Trigonal Sr2CdI6 from first principles

Sr2CdI6 was built from Ca2CdI6 (P-31m; itself a constructed crystal) by replacing Ca by Sr.

How was it computed?
We optimised the atoms and lattice with plane-wave HSE06+D3 in VASP, keeping the symmetry. For comparison we relaxed it with r2SCAN+D3(BJ) (our DFT code) and the machine-learned potential PET-OMat-S+D3(BJ).

Computing times, on virtual CPUs of a shared AMD EPYC server
Method | k-points | One run
HSE06+D3 (VASP) | 2×2×2 | not given
r2SCAN+D3(BJ) (our DFT code) | 4×4×4 | 60 s on 1 CPU
mBEEF (VASP) | 4×4×4 | not given
r2SCAN+D4 (VASP) | 4×4×4 | not given
HSE06+BSE (VASP) | 4×4×4 | not given
PET-OMat-S+D3(BJ) | n/a | under 1 s on 1 CPU
One run is the wall time to compute the 9-atom cell from scratch, at fixed geometry with those k-points, plus any analysis of its bands, orbitals and charges, which differs between methods. Semilocal runs correct the energies, forces and stresses of HSE06+D3 (VASP) for a coarse k-mesh, and a single run's time leaves them out. The time of a method with +BSE in its name includes its semilocal bands and screening, but not the run whose gap it borrows.

Spin-orbit coupling is left out of the properties listed below, though the crystal holds I. The formation energy's elemental references include the I2 molecule. HSE06+D3 (VASP): In tests on layered crystals, this functional mostly had a layer's own lattice within 1%, but put the layers 2 to 3% too far apart. The HSE06+D3 k-mesh is coarse, which can put its gap about 0.05 eV off.

What does the calculation predict?
Property | HSE06+D3 | r2SCAN+D3(BJ) | PET-OMat-S+D3(BJ)
Band gap (eV) | 3.52 | 2.91 | n/a
Formation energy (eV/atom) | n/a | −1.768 | −1.618
Volume per atom (Å³) | 44.23 | 42.91 | 41.88
Bulk modulus (GPa) | n/a | n/a | 13
Harmonic-mean hole mass (m_e) | n/a | 0.80 | n/a

In HSE06+D3 the gap is direct; the valence edge is mainly I p; the conduction edge is mainly Cd s and I p. Local-orbital LDA in the program SIESTA disagrees on the harmonic-mean hole mass, giving 0.54 m_e. rVV10 in the program Quantum ESPRESSO disagrees on the band gap, giving 1.97 eV. Excitons were added by the Bethe-Salpeter equation (HSE06+BSE, in VASP), on r2SCAN bands moved rigidly to the gap of HSE06+D3. In tests, such excitons' binding energies lay 10 to 90% above those of published calculations. The ions are held still. In a polar crystal their screening weakens the real binding, at times severalfold if it is well under 1 eV. The equation's k-mesh and limited bands can put its refractive index 5% off, or 10% near the absorption edge. HSE06's gap is often 1 to 3 eV too narrow in a wide-gap crystal, and about 1 eV in a thin film, which puts the excitons too low by as much, and an index up to 15% too high. In HSE06+BSE, the lowest direct exciton's binding energy is 0.63 eV, the lowest bright exciton's energy is 2.90 eV and the mean refractive index at 589 nm is 2.17. The binding energy counts from the smallest direct gap, and that exciton is bright.

What is known of its stability?
At 0 K, HSE06+D3 finds no imaginary vibration at the zone centre, though local-orbital LDA in the program SIESTA finds a vibration that is very soft or unstable.

Where are the atoms?
The crystal is trigonal (P-31m). Its primitive cell in extended XYZ format, in Å:
9
Lattice="7.9979 0 0 -3.999 6.9264 0 0 0 7.1864" pbc="T T T"
Sr 0 4.618 0
Sr 3.999 2.309 0
Cd 0 0 0
I 2.475 0 1.762
I 5.523 0 5.424
I -1.237 2.143 1.762
I -2.761 4.783 5.424
I 2.761 4.783 1.762
I 1.237 2.143 5.424